Relaxed crystal structures

CuAuGa (P-62m), relaxed in r2SCAN:
{"group": "P-62m", "cell": {"a": 7.343, "c": 2.844}, "sites": [["Au", "3f", 0.3664, 0, 0], ["Ga", "1a", 0, 0, 0], ["Ga", "2d", "1/3", "2/3", 0.5], ["Cu", "3g", 0.7017, 0, 0.5]]}

NiAu2Pb6 (P-62m), relaxed in r2SCAN:
{"group": "P-62m", "cell": {"a": 7.8, "c": 4.222}, "sites": [["Pb", "3f", 0.3868, 0, 0], ["Ni", "1a", 0, 0, 0], ["Au", "2d", "1/3", "2/3", 0.5], ["Pb", "3g", 0.754, 0, 0.5]]}

NiAu2Tl3Bi3 (P-62m), relaxed in r2SCAN:
{"group": "P-62m", "cell": {"a": 8.011, "c": 4.076}, "sites": [["Tl", "3f", 0.4092, 0, 0], ["Ni", "1a", 0, 0, 0], ["Au", "2d", "1/3", "2/3", 0.5], ["Bi", "3g", 0.7659, 0, 0.5]]}

NiAu2Tl3Bi3 (P-62m), relaxed in PBEsol:
{"group": "P-62m", "cell": {"a": 7.837, "c": 4.05}, "sites": [["Tl", "3f", 0.4031, 0, 0], ["Ni", "1a", 0, 0, 0], ["Au", "2d", "1/3", "2/3", 0.5], ["Bi", "3g", 0.7578, 0, 0.5]]}

Na3NiAu2Bi3 (P-62m), relaxed in r2SCAN:
{"group": "P-62m", "cell": {"a": 7.749, "c": 4.001}, "sites": [["Na", "3f", 0.4023, 0, 0], ["Ni", "1a", 0, 0, 0], ["Au", "2d", "1/3", "2/3", 0.5], ["Bi", "3g", 0.7517, 0, 0.5]]}

NiAu2Tl3In3 (P-62m), relaxed in PBEsol:
{"group": "P-62m", "cell": {"a": 7.564, "c": 3.932}, "sites": [["Tl", "3f", 0.394, 0, 0], ["Ni", "1a", 0, 0, 0], ["Au", "2d", "1/3", "2/3", 0.5], ["In", "3g", 0.7501, 0, 0.5]]}

NiAu2Pb3Bi3 (P-62m), relaxed in r2SCAN:
{"group": "P-62m", "cell": {"a": 7.907, "c": 4.193}, "sites": [["Pb", "3f", 0.3906, 0, 0], ["Ni", "1a", 0, 0, 0], ["Au", "2d", "1/3", "2/3", 0.5], ["Bi", "3g", 0.7511, 0, 0.5]]}

CuAu6Ga2 (P-62m), relaxed in r2SCAN:
{"group": "P-62m", "cell": {"a": 7.353, "c": 3.167}, "sites": [["Au", "3f", 0.37, 0, 0], ["Cu", "1a", 0, 0, 0], ["Ga", "2d", "1/3", "2/3", 0.5], ["Au", "3g", 0.7077, 0, 0.5]]}

CuAu6In2 (P-62m), relaxed in PBEsol:
{"group": "P-62m", "cell": {"a": 7.736, "c": 3.012}, "sites": [["Au", "3f", 0.3554, 0, 0], ["Cu", "1a", 0, 0, 0], ["In", "2d", "1/3", "2/3", 0.5], ["Au", "3g", 0.7159, 0, 0.5]]}

CuAg3Au3Ga2 (P-62m), relaxed in r2SCAN:
{"group": "P-62m", "cell": {"a": 7.554, "c": 2.979}, "sites": [["Ag", "3f", 0.3621, 0, 0], ["Cu", "1a", 0, 0, 0], ["Ga", "2d", "1/3", "2/3", 0.5], ["Au", "3g", 0.7017, 0, 0.5]]}

CuAu6Al2 (P-62m), relaxed in r2SCAN:
{"group": "P-62m", "cell": {"a": 7.331, "c": 3.13}, "sites": [["Au", "3f", 0.3749, 0, 0], ["Cu", "1a", 0, 0, 0], ["Al", "2d", "1/3", "2/3", 0.5], ["Au", "3g", 0.7082, 0, 0.5]]}

MnAu6Al2 (P-62m), relaxed in r2SCAN:
{"group": "P-62m", "cell": {"a": 7.619, "c": 2.968}, "sites": [["Au", "3f", 0.3696, 0, 0], ["Mn", "1a", 0, 0, 0], ["Al", "2d", "1/3", "2/3", 0.5], ["Au", "3g", 0.6975, 0, 0.5]]}

CuAu6Al2 (Fmmm), relaxed in r2SCAN:
{"group": "Fmmm", "cell": {"a": 4.231, "b": 10.789, "c": 12.732}, "sites": [["Cu", "4a", 0, 0, 0], ["Au", "8h", 0, 0.3417, 0], ["Au", "16m", 0, 0.1488, 0.17], ["Al", "8i", 0, 0, 0.3433]]}

CuAu6Al2 (Fmmm), relaxed in r2SCAN:
{"group": "Fmmm", "cell": {"a": 4.483, "b": 9.559, "c": 13.528}, "sites": [["Cu", "4a", 0, 0, 0], ["Au", "8h", 0, 0.3442, 0], ["Au", "16m", 0, 0.1502, 0.1694], ["Al", "8i", 0, 0, 0.3404]]}
